Relaxed structures from a DFT study of interstitial O near the interface of amorphous Al2O3 on amorphous InGaZn4O7

They can include metastable forms and reference structures, such as a clean host or a free molecule. Learned potentials proposed many of the starting structures, and made any amorphous part.

A periodic cell (Al52Ga11In11O156Zn44, charge -2), relaxed in r2SCAN:
274
Lattice="11 0 0 0 11 0 0 0 25.5228" pbc="T T T"
Zn 3.539 4.381 0.031
Al 3.6 1.334 0.052
Zn 0.527 1.3 0.16
O 5.494 3.881 0.186
O 8.525 7.739 0.189
Al 10.664 4.558 0.343
Zn 2.219 6.959 0.403
Zn 10.483 7.885 0.362
Zn 5.07 8.62 0.399
Ga 6.625 0.483 0.525
O 6.955 9.709 0.611
In 7.542 5.802 0.682
O 3.189 8.828 0.797
Zn 8.607 2.277 1.436
O 2.975 5.575 1.443
O 5.991 7.177 1.452
O 3.943 1.844 1.712
O 10.418 1.529 1.821
O 6.865 1.339 2.139
O 7.752 3.958 2.075
O 10.838 4.441 2.138
O 0.876 7.575 2.106
In 7.741 8.437 2.131
In 5.69 3.17 2.282
Zn 4.442 6.488 2.392
Zn 1.338 5.67 2.587
O 8.667 6.575 2.576
Zn 2.355 8.881 2.635
Zn 10.732 10.868 2.791
O 9.54 9.348 2.952
O 1.674 10.659 3.041
Ga 3.051 0.927 3.073
Zn 0.329 2.742 3.159
O 4.845 4.845 3.331
Zn 10.479 7.664 3.529
In 8.948 4.79 3.641
O 3.799 7.895 3.62
O 6.957 9.581 3.659
O 2.156 2.412 3.805
Zn 6.305 0.61 3.884
O 4.4 10.965 3.852
O 5.513 2.497 4.383
O 1.949 5.438 4.45
Zn 5.289 8.905 4.454
Ga 8.648 10.011 4.602
O 10.21 3.334 4.706
In 3.415 3.808 4.699
O 10.284 0.156 4.782
Zn 5.742 5.703 4.83
O 0.91 8.359 4.86
O 9.956 6.267 5.022
Zn 2.591 7.287 5.057
O 7.568 4.976 5.273
Zn 0.993 10.305 5.264
O 7.687 0.433 5.38
O 6.349 7.342 5.552
Zn 4.312 0.45 5.75
In 0.384 4.785 5.756
O 8.92 8.61 5.765
Zn 9.469 1.553 5.94
Ga 8.125 6.833 5.899
O 4.661 4.624 6.101
O 2.453 0.206 6.188
In 6.473 3.196 6.188
O 5.174 9.735 6.203
In 10.734 7.931 6.612
O 1.871 3.547 6.653
O 3.28 7.742 6.791
O 5.418 1.438 7.038
Zn 6.698 10.787 6.969
Zn 1.579 1.615 7.078
O 8.258 2.477 7.156
Zn 5.368 8.155 7.27
O 0.585 6.152 7.391
O 0.712 9.548 7.423
Zn 2.759 9.558 7.45
O 10.749 1.459 7.606
O 8.745 6.873 7.71
Zn 4.717 5.089 7.979
Zn 2.388 6.734 8.146
O 6.295 4.037 8.198
Ga 2.016 3.798 8.535
O 5.6 6.745 8.533
O 6.836 9.611 8.493
Zn 4.288 1.173 8.615
Zn 9.785 2.863 8.582
Zn 0.093 10.856 8.719
Zn 7.107 2.381 8.804
O 2.596 2.092 8.926
Zn 7.324 5.63 8.856
Zn 10.239 5.716 8.904
O 3.888 10.274 8.859
O 3.132 5.135 9.074
In 8.449 8.489 9.216
O 0.387 4.015 9.324
O 8.802 4.471 9.368
O 2.205 7.869 9.628
O 9.556 10.176 9.755
O 5.794 1.435 9.901
O 8.649 2.064 10.126
O 10.328 7.229 10.122
Zn 5.72 10.225 10.131
O 1.207 0.005 10.346
O 7.53 7.063 10.429
Zn 5.554 7.222 10.411
In 2.857 9.594 10.63
Ga 8.582 0.389 10.868
Ga 1.012 7.296 10.89
In 2.251 1.705 11.132
Ga 8.465 3.721 11.153
Zn 3.444 5.179 11.225
O 4.745 8.773 11.198
Ga 5.467 2.541 11.326
O 6.641 3.973 11.339
Zn 0.382 4.397 11.33
O 3.777 3.27 11.393
O 7.182 10.401 11.415
O 3.786 0.292 11.542
Zn 10.834 10.009 11.515
O 1.659 5.782 11.742
Zn 8.953 6.934 11.771
O 9.621 5.004 11.886
O 0.624 2.633 12.046
O 4.948 6.134 12
O 1.22 8.749 11.99
O 9.739 0.38 12.302
O 9.444 8.627 12.639
Zn 6.481 5.287 12.829
O 8.41 2.636 12.883
Zn 4.77 7.878 12.98
O 5.626 1.727 13.111
Ga 10.153 2.006 13.142
Zn 7.853 9.676 13.094
Al 4.18 0.58 13.216
O 2.96 1.736 13.578
O 7.996 6.238 13.629
Zn 0.046 8.502 13.745
Zn 9.777 5.438 13.924
Zn 4.25 3.269 13.964
O 3.077 7.606 13.961
Zn 1.477 2.807 14.093
O 6.337 8.418 14.075
Ga 7.11 2.405 14.16
O 4.272 10.138 14.226
O 10.552 3.733 14.25
O 2.701 4.508 14.262
O 6.187 4.057 14.431
Al 2.126 6.188 14.38
O 0.373 6.676 14.417
O 1.28 9.84 14.53
O 0.071 1.39 14.573
O 7.212 10.725 14.641
Al 2.865 9.137 14.847
Al 7.581 7.419 14.914
Al 5.765 9.825 15.276
Al 0.362 10.995 15.525
O 9.078 7.959 15.612
O 7.807 1.928 15.817
O 4.199 2.843 15.915
Al 8.15 0.197 16.05
Al 10.694 3.59 15.994
O 9.727 10.446 15.987
Al 6.141 4.922 16.06
O 4.432 5.418 16.148
Al 3.015 4.211 16.188
O 1.988 6.055 16.227
O 6.764 6.552 16.177
O 1.45 3.215 16.258
O 10.142 5.247 16.334
Al 0.25 6.689 16.39
O 3.354 8.828 16.473
O 5.309 0.157 16.577
O 0.614 8.491 16.716
O 6.407 8.952 16.711
Al 9.843 8.879 16.907
O 1.052 0.47 16.992
O 7.579 4.324 16.995
Al 4.757 1.733 17.114
O 9.879 2.783 17.277
Al 7.981 2.642 17.536
Al 3.483 6.225 17.515
Al 1.602 1.962 17.561
Al 8.852 5.584 17.643
Al 2.105 8.784 17.678
O 7.712 0.031 17.782
Al 6.378 7.478 17.797
O 10.103 7.046 17.877
O 3.262 1.527 18.049
O 3.081 4.523 18.015
Al 6.075 10.253 17.99
O 6.092 2.481 18.096
O 4.994 6.518 18.451
O 2.455 7.259 18.535
O 7.638 6.54 18.628
O 9.588 9.475 18.602
O 2.211 10.005 18.91
O 1.066 2.876 18.98
O 8.728 1.916 19.134
Al 10.181 3.046 19.136
O 9.236 4.603 19.15
O 5.902 8.818 19.071
Al 8.963 0.101 19.263
O 5.104 0.173 19.349
Al 3.312 0.314 19.325
Al 10.142 7.988 19.408
Al 2.48 4.077 19.597
Al 5.718 3.063 19.707
O 1.129 5.306 20.038
O 6.428 4.636 20.106
Al 5.202 5.903 20.089
O 0.697 8.308 20.14
O 3.94 3.04 20.189
Al 8.126 5.606 20.186
O 10.662 0.297 20.288
Al 2.031 6.981 20.285
Al 1.066 10.075 20.44
O 9.252 7.014 20.475
O 3.567 5.548 20.631
Al 5.02 8.617 20.581
O 7.773 10.765 20.586
O 2.397 0.39 20.826
Al 6.135 0.308 20.882
O 10.496 3.057 20.984
O 3.3 8.302 20.982
O 5.962 2.044 21.145
O 5.844 7.139 21.197
Al 0.498 4.434 21.419
Al 10.729 1.452 21.684
O 5.287 9.96 21.67
O 9.563 9.215 21.778
Al 4.353 2.569 21.883
O 2.104 3.796 22.015
O 8.323 5.584 22.039
O 1.814 6.624 22.135
Al 9.052 7.454 22.142
Al 8.428 10.469 22.262
O 0.974 10.012 22.386
Al 3.253 5.318 22.495
Al 2.336 0.281 22.587
O 9.231 1.136 22.563
O 3.969 1.108 22.787
O 4.692 4.049 22.842
Al 2.948 8.045 22.753
O 6.816 0.321 23.006
O 1.062 1.593 22.956
O 10.746 4.845 22.982
O 7.614 7.951 23.021
Al 5.971 7.205 23.085
O 4.198 6.804 23.158
Al 8.914 4.636 23.345
O 10.409 7.481 23.349
O 7.531 3.385 23.417
Al 10.572 9.315 23.36
Al 5.06 10.541 23.398
O 3.258 9.816 23.507
Al 7.882 1.661 23.562
Al 0.797 6.351 23.666
Al 1.626 3.248 23.752
Al 6.023 4.212 24.02
O 8.923 9.986 24
O 2.261 5.065 24.088
O 5.73 8.851 24.116
O 6.513 5.874 24.233
O 1.934 7.835 24.248
Al 7.672 8.886 24.572
O 3 2.716 24.756
Al 2.107 9.548 25.012
O 5.031 0.399 25.101
O 0.373 3.142 25.096
O 9.052 4.735 25.14
O 0.287 9.534 25.095
O 7.976 1.486 25.294
O 2.163 0.3 25.512
O 0.339 6.123 25.451

A periodic cell (Al52Ga11In11O156Zn44), relaxed in r2SCAN:
274
Lattice="11 0 0 0 11 0 0 0 25.5228" pbc="T T T"
O 2.172 0.298 0.013
Al 3.615 1.332 0.059
Zn 3.56 4.337 0.082
Zn 0.564 1.337 0.226
O 5.495 3.804 0.164
Zn 2.284 6.847 0.225
O 8.592 7.763 0.178
Al 10.639 4.578 0.34
Zn 5.069 8.603 0.365
Ga 6.645 0.502 0.484
O 7.071 9.747 0.532
Zn 10.519 7.856 0.62
In 7.553 5.821 0.67
O 3.187 8.754 0.785
Zn 8.617 2.278 1.406
O 2.986 5.59 1.433
O 5.993 7.207 1.419
O 3.95 1.849 1.717
O 10.422 1.539 1.839
O 6.88 1.341 2.103
O 7.762 3.955 2.051
O 10.834 4.466 2.128
In 7.745 8.458 2.109
O 0.831 7.567 2.16
In 5.707 3.172 2.282
Zn 4.45 6.514 2.39
O 8.624 6.569 2.541
Zn 1.348 5.687 2.575
Zn 2.345 8.85 2.627
Zn 10.741 10.874 2.802
O 9.548 9.346 2.951
O 1.684 10.644 3.033
Ga 3.046 0.929 3.067
Zn 0.327 2.769 3.168
O 4.867 4.866 3.316
In 8.936 4.806 3.632
Zn 10.489 7.699 3.622
O 3.792 7.897 3.63
O 6.951 9.586 3.639
Zn 6.314 0.617 3.848
O 2.157 2.419 3.804
O 4.41 10.973 3.833
O 5.508 2.504 4.379
O 1.953 5.455 4.441
Zn 5.268 8.947 4.444
Ga 8.649 10.019 4.593
O 10.202 3.359 4.706
In 3.423 3.833 4.673
O 10.29 0.16 4.789
Zn 5.742 5.74 4.829
O 0.928 8.365 4.906
O 9.947 6.283 5.024
Zn 2.609 7.291 5.092
O 7.566 5.004 5.276
Zn 1.008 10.31 5.264
O 7.679 0.44 5.351
O 6.357 7.375 5.563
Zn 4.314 0.513 5.712
In 0.381 4.82 5.748
O 8.938 8.624 5.759
Zn 9.451 1.578 5.913
Ga 8.131 6.856 5.908
O 4.654 4.652 6.094
O 2.458 0.24 6.18
In 6.467 3.232 6.181
O 5.102 9.758 6.205
O 1.853 3.586 6.65
In 10.738 7.948 6.659
O 3.283 7.739 6.837
Zn 6.671 10.805 6.921
O 5.417 1.462 7.036
Zn 1.556 1.656 7.026
O 8.222 2.467 7.146
Zn 5.376 8.159 7.252
O 0.597 6.159 7.427
Zn 2.831 9.603 7.42
O 0.771 9.531 7.454
O 10.734 1.504 7.585
O 8.78 6.918 7.725
Zn 4.703 5.118 7.977
O 6.272 4.043 8.206
Zn 2.374 6.79 8.219
O 6.789 9.62 8.438
Zn 9.731 2.881 8.546
Ga 1.998 3.845 8.515
O 5.618 6.76 8.535
Zn 4.268 1.196 8.58
Zn 0.065 10.872 8.646
Zn 7.026 2.358 8.792
O 2.589 2.127 8.874
Zn 7.314 5.63 8.863
Zn 10.264 5.729 8.947
O 3.873 10.31 8.913
O 3.137 5.135 9.122
In 8.379 8.518 9.187
O 8.81 4.484 9.342
O 0.417 4.021 9.408
O 9.54 10.166 9.7
O 2.36 7.756 9.827
O 5.723 1.405 9.933
O 8.589 2.062 10.081
Zn 5.722 10.24 10.081
O 10.43 7.173 10.23
O 1.187 10.993 10.255
O 7.541 7.076 10.428
Zn 5.535 7.284 10.395
In 2.864 9.625 10.681
Ga 8.575 0.391 10.832
In 2.171 1.72 10.971
Ga 1.081 7.284 11.028
Ga 8.44 3.703 11.113
Zn 3.479 5.127 11.222
O 4.779 8.851 11.233
O 6.617 3.934 11.335
Ga 5.432 2.497 11.381
Zn 0.416 4.429 11.375
Zn 10.811 10.021 11.421
O 7.205 10.356 11.354
O 3.726 3.207 11.48
O 3.524 0.335 11.786
O 9.613 4.973 11.847
Zn 8.983 6.963 11.751
O 4.948 6.157 11.946
O 1.714 5.798 12.028
O 1.206 8.824 12.022
O 0.732 2.685 12.128
O 9.786 0.444 12.201
O 9.413 8.659 12.65
Zn 6.478 5.322 12.773
O 8.458 2.668 12.887
Zn 4.755 7.872 12.977
O 5.659 1.654 13.119
Ga 10.194 2.02 13.122
Zn 7.761 9.606 13.051
Al 4.143 0.558 13.394
O 7.994 6.252 13.633
Zn 0.033 8.582 13.677
Zn 9.667 5.321 13.819
O 3.031 7.555 13.869
Al 2.037 6.092 14.012
Ga 7.126 2.447 14.135
Zn 1.591 2.728 14.106
Zn 4.339 3.28 14.06
O 6.345 8.358 14.095
O 3.201 1.694 14.243
O 2.75 4.453 14.212
O 0.258 6.681 14.243
O 6.196 4.1 14.339
O 4.232 10.013 14.309
O 0.228 1.296 14.4
O 10.557 3.758 14.351
O 7.2 10.667 14.623
O 1.254 9.667 14.758
Al 2.863 8.956 14.919
Al 7.539 7.337 14.987
Al 5.77 9.788 15.26
Al 0.376 0.018 15.504
O 7.79 1.93 15.803
O 8.987 7.855 15.864
O 9.712 10.47 15.901
Al 8.114 0.217 16
O 4.357 5.686 16.035
O 1.881 6.023 16.01
O 4.591 3.241 16.144
Al 10.777 3.784 16.073
Al 3.001 4.413 16.141
Al 5.935 4.82 16.065
Al 0.249 6.706 16.072
O 1.513 3.262 16.233
O 6.768 6.449 16.265
O 5.305 0.186 16.544
O 10.127 5.422 16.535
O 3.18 8.464 16.571
O 6.223 8.887 16.714
O 7.468 4.268 16.942
Al 9.752 9.007 16.901
O 0.955 0.5 17.012
O 0.364 8.255 16.957
Al 4.84 1.795 17.114
O 9.908 2.864 17.215
Al 3.442 6.476 17.4
Al 1.616 1.984 17.485
Al 8.008 2.671 17.539
Al 8.644 5.499 17.633
O 7.688 10.912 17.707
Al 6.33 7.451 17.823
Al 1.92 8.693 17.79
O 3.277 1.537 17.944
O 3.055 4.696 17.938
Al 6.018 10.229 17.969
O 6.174 2.387 18.205
O 4.919 6.579 18.478
O 2.337 7.209 18.602
O 9.555 9.471 18.592
O 7.573 6.511 18.722
O 10.057 6.763 18.818
O 1.086 2.874 18.918
O 2.147 10.03 18.873
O 8.828 1.81 19.004
Al 10.208 2.993 19.078
O 8.977 4.359 19.063
O 5.944 8.826 19.11
Al 8.896 0.071 19.187
O 5.03 0.145 19.315
Al 3.259 0.348 19.272
Al 2.476 4.131 19.473
Al 5.657 3.038 19.737
Al 9.999 8.275 19.81
O 3.867 3.038 20.134
O 6.34 4.618 20.145
O 1.136 5.233 20.062
Al 8.03 5.418 20.143
Al 5.139 5.924 20.099
O 10.618 0.192 20.342
O 9.62 6.481 20.252
Al 1.968 6.937 20.32
O 0.683 8.372 20.262
Al 1.101 10.098 20.46
O 7.701 10.851 20.509
Al 4.999 8.617 20.587
O 3.538 5.541 20.667
Al 6.05 0.315 20.837
O 2.387 0.372 20.838
O 10.508 3.003 20.934
O 3.271 8.301 20.988
O 5.847 2.027 21.178
O 5.802 7.137 21.238
O 9.129 8.877 21.261
Al 0.528 4.35 21.421
Al 10.716 1.409 21.685
O 5.244 9.975 21.661
Al 4.203 2.596 21.879
O 8.348 5.632 21.962
O 2.128 3.743 22.094
O 1.792 6.594 22.146
Al 8.43 10.407 22.094
Al 8.955 7.356 22.178
O 0.871 10.032 22.441
O 9.195 1.083 22.487
Al 3.234 5.312 22.526
Al 2.305 0.286 22.624
Al 2.919 8.052 22.747
O 3.912 1.125 22.819
O 4.661 4.048 22.845
O 10.711 4.827 22.944
O 6.839 0.242 23.015
O 1.024 1.587 22.974
Al 5.913 7.194 23.128
O 7.586 7.852 23.106
O 4.144 6.813 23.218
O 10.401 7.511 23.2
O 7.534 3.371 23.338
Al 8.892 4.617 23.318
Al 5.053 10.536 23.395
Al 7.873 1.624 23.502
O 3.22 9.819 23.512
Al 0.738 6.339 23.631
Al 10.722 9.248 23.577
O 9.039 9.839 23.725
Al 1.607 3.238 23.799
Al 6.006 4.165 24.006
O 2.236 5.09 24.13
O 5.709 8.857 24.1
O 6.491 5.825 24.224
O 1.833 7.891 24.199
Al 7.731 8.89 24.546
O 2.968 2.713 24.798
O 5.033 0.387 25.098
O 0.343 3.153 25.108
O 9.034 4.745 25.101
Al 2.123 9.548 25.071
O 8.014 1.479 25.238
O 0.291 9.518 25.26
O 0.297 6.149 25.416

A periodic cell (Al52Ga11In11O156Zn44), relaxed in r2SCAN:
274
Lattice="11 0 0 0 11 0 0 0 25.5228" pbc="T T T"
Al 3.608 1.346 0.039
Zn 3.545 4.38 0.046
Zn 0.549 1.333 0.191
O 5.494 3.866 0.172
O 8.557 7.747 0.175
Al 10.668 4.576 0.356
Zn 2.247 6.943 0.357
Zn 5.083 8.624 0.384
Ga 6.639 0.493 0.517
Zn 10.512 7.891 0.46
O 7.007 9.725 0.575
In 7.556 5.815 0.67
O 3.198 8.826 0.786
Zn 8.609 2.301 1.421
O 2.985 5.593 1.443
O 6.003 7.195 1.441
O 3.94 1.859 1.703
O 10.422 1.558 1.827
O 6.867 1.359 2.123
O 7.756 3.982 2.065
O 10.847 4.466 2.147
O 0.865 7.593 2.109
In 7.748 8.451 2.119
In 5.696 3.19 2.273
Zn 4.452 6.513 2.393
Zn 1.351 5.693 2.59
O 8.686 6.596 2.575
Zn 2.365 8.883 2.619
Zn 10.709 10.891 2.768
O 9.546 9.357 2.947
O 1.67 10.668 3.037
Ga 3.052 0.948 3.06
Zn 0.33 2.768 3.172
O 4.859 4.87 3.327
Zn 10.479 7.677 3.547
In 8.942 4.811 3.646
O 3.795 7.909 3.629
O 6.958 9.598 3.643
O 2.157 2.42 3.82
O 4.394 10.983 3.847
Zn 6.302 0.633 3.87
O 5.51 2.521 4.376
Zn 5.292 8.931 4.44
O 1.955 5.456 4.455
Ga 8.65 10.026 4.593
O 10.2 3.357 4.714
In 3.432 3.83 4.68
O 10.29 0.171 4.777
Zn 5.748 5.722 4.834
O 0.92 8.376 4.876
O 9.96 6.297 5.046
Zn 2.604 7.299 5.08
Zn 1.04 10.328 5.126
O 7.574 5.004 5.29
O 7.686 0.452 5.356
O 6.348 7.366 5.553
Zn 4.284 0.458 5.739
In 0.382 4.815 5.755
O 8.921 8.638 5.776
Zn 9.451 1.574 5.919
Ga 8.125 6.866 5.912
O 4.656 4.644 6.109
O 2.416 0.193 6.187
In 6.464 3.219 6.191
O 5.149 9.745 6.201
In 10.74 7.941 6.618
O 1.835 3.566 6.663
O 3.256 7.741 6.838
Zn 6.688 10.808 6.93
O 5.402 1.451 7.018
Zn 1.546 1.633 7.03
O 8.226 2.46 7.163
Zn 5.322 8.146 7.237
O 0.593 6.147 7.439
Zn 2.737 9.583 7.451
O 10.729 1.481 7.606
O 0.734 9.443 7.576
O 8.763 6.917 7.733
Zn 4.716 5.11 7.99
O 6.29 4.041 8.22
Zn 2.357 6.792 8.233
Ga 1.999 3.833 8.521
O 5.622 6.768 8.522
O 6.828 9.69 8.492
Zn 4.277 1.158 8.57
Zn 9.748 2.867 8.568
Zn 0.037 10.855 8.677
Zn 7.06 2.351 8.804
Zn 7.338 5.643 8.839
O 2.604 2.116 8.867
O 3.854 10.286 8.881
Zn 10.288 5.723 8.956
O 3.139 5.126 9.116
In 8.407 8.539 9.172
O 8.832 4.485 9.342
O 0.443 3.995 9.466
O 9.541 10.178 9.799
O 5.732 1.411 9.92
O 2.415 7.708 9.876
O 8.625 2.062 10.121
Zn 5.785 10.275 10.132
O 10.458 7.165 10.236
O 1.19 10.989 10.271
O 7.554 7.099 10.414
Zn 5.548 7.3 10.377
In 2.879 9.618 10.66
In 2.18 1.718 10.947
Ga 8.626 0.426 10.959
Ga 8.45 3.724 11.115
Ga 1.096 7.284 11.056
Zn 3.475 5.15 11.192
O 4.815 8.877 11.217
Ga 5.435 2.522 11.347
O 6.623 3.953 11.321
Zn 0.411 4.431 11.427
O 3.726 3.223 11.485
Zn 10.83 10.007 11.455
O 7.213 10.448 11.47
O 3.56 0.342 11.726
Zn 8.997 6.963 11.727
O 9.609 4.99 11.874
O 4.942 6.172 11.927
O 1.72 5.798 12.065
O 1.22 8.818 12.052
O 0.772 2.665 12.189
O 9.886 0.465 12.316
O 9.431 8.649 12.646
Zn 6.479 5.345 12.757
O 8.446 2.642 12.854
Zn 4.733 7.889 12.949
O 5.651 1.669 13.09
Zn 7.762 9.54 13.084
Ga 10.196 2.095 13.181
Al 4.164 0.559 13.337
O 7.965 6.296 13.631
Zn 0.014 8.569 13.736
O 3.02 7.631 13.849
Zn 9.666 5.449 13.884
Zn 1.671 2.797 14.012
Zn 4.355 3.261 14.003
Al 2.097 6.135 14.024
Ga 7.121 2.424 14.096
O 6.255 8.312 14.133
O 3.18 1.675 14.167
O 2.801 4.481 14.209
O 10.523 3.852 14.282
O 6.215 4.086 14.306
O 0.32 6.686 14.345
O 4.231 10.053 14.28
O 7.19 10.596 14.627
O 0.04 1.579 14.75
O 1.216 9.792 14.715
Al 2.829 9.05 14.883
Al 7.487 7.347 15.005
Al 5.733 9.768 15.274
Al 0.374 0.087 15.578
O 7.759 1.86 15.739
O 8.831 8.109 15.783
Al 10.83 3.279 15.899
Al 8.129 0.156 15.97
Al 5.933 4.719 16.034
O 4.455 5.664 16.039
O 2.102 6.111 16.003
O 9.758 10.503 15.999
O 4.605 3.196 16.102
Al 3.051 4.393 16.128
O 1.628 3.161 16.19
Al 0.421 6.589 16.172
O 6.924 6.324 16.329
O 9.685 5.819 16.437
O 3.156 8.617 16.531
O 5.315 0.16 16.555
O 6.217 8.867 16.728
O 10.898 4.985 16.797
Al 9.748 8.983 16.936
O 7.33 4.071 16.984
O 0.344 8.178 17.016
O 1.013 0.509 17.076
Al 4.855 1.772 17.108
O 9.801 2.738 17.173
Al 3.497 6.437 17.392
Al 1.703 1.985 17.544
Al 7.95 2.475 17.526
Al 8.277 5.436 17.53
O 7.721 10.998 17.719
Al 1.941 8.711 17.793
O 3.097 4.679 17.925
Al 6.359 7.499 17.872
O 3.337 1.535 17.989
Al 6.052 10.244 17.988
O 6.157 2.291 18.229
O 4.967 6.584 18.469
O 2.4 7.217 18.571
O 7.659 6.617 18.697
O 9.498 9.419 18.656
O 1.089 2.938 18.887
O 2.219 10.035 18.884
Al 10.185 3.104 19.02
O 9.107 4.584 18.991
O 8.784 1.898 19.108
O 5.997 8.84 19.128
Al 8.943 0.132 19.238
Al 3.334 0.336 19.294
O 5.086 0.117 19.353
Al 2.504 4.173 19.486
Al 5.723 3.066 19.734
O 1.132 5.3 20.043
Al 10.002 8.471 20.048
O 3.924 3.084 20.129
O 6.43 4.656 20.067
Al 5.188 5.915 20.091
Al 8.186 5.594 20.162
O 0.727 8.402 20.158
O 10.669 0.248 20.275
Al 2.018 6.968 20.306
Al 1.171 10.137 20.444
O 9.389 6.937 20.47
O 3.556 5.568 20.631
Al 5.032 8.63 20.593
O 7.756 10.8 20.558
O 2.437 0.423 20.823
Al 6.106 0.323 20.88
O 10.511 3.064 20.893
O 3.299 8.324 20.977
O 5.894 2.046 21.17
O 5.838 7.141 21.211
Al 0.547 4.388 21.406
Al 10.718 1.467 21.639
O 9.499 9.157 21.628
O 5.285 9.973 21.683
Al 4.253 2.611 21.865
O 2.153 3.772 22.043
O 8.346 5.535 22.026
O 1.814 6.631 22.133
Al 9.022 7.29 22.182
Al 8.416 10.481 22.22
O 0.946 10.044 22.384
O 9.223 1.139 22.515
Al 3.262 5.329 22.505
Al 2.326 0.317 22.608
Al 2.954 8.059 22.749
O 3.943 1.141 22.808
O 4.692 4.072 22.826
O 1.036 1.62 22.927
O 6.835 0.305 23.005
O 10.765 4.807 22.962
O 7.626 7.915 23.017
Al 5.96 7.205 23.095
O 4.191 6.819 23.171
Al 8.936 4.576 23.348
O 10.42 7.482 23.286
O 7.535 3.371 23.408
Al 10.614 9.292 23.393
Al 5.058 10.551 23.403
O 3.249 9.83 23.501
Al 7.889 1.652 23.554
Al 0.802 6.349 23.66
Al 1.614 3.266 23.766
O 8.966 9.939 23.888
Al 6.02 4.205 24.009
O 2.259 5.088 24.094
O 5.748 8.853 24.105
O 6.516 5.867 24.226
O 1.92 7.855 24.23
Al 7.698 8.881 24.552
O 2.986 2.732 24.765
Al 2.111 9.556 25.018
O 5.039 0.402 25.099
O 0.369 3.158 25.106
O 9.06 4.731 25.131
O 0.287 9.524 25.111
O 8.015 1.466 25.281
O 0.332 6.14 25.438
O 2.164 0.312 25.497
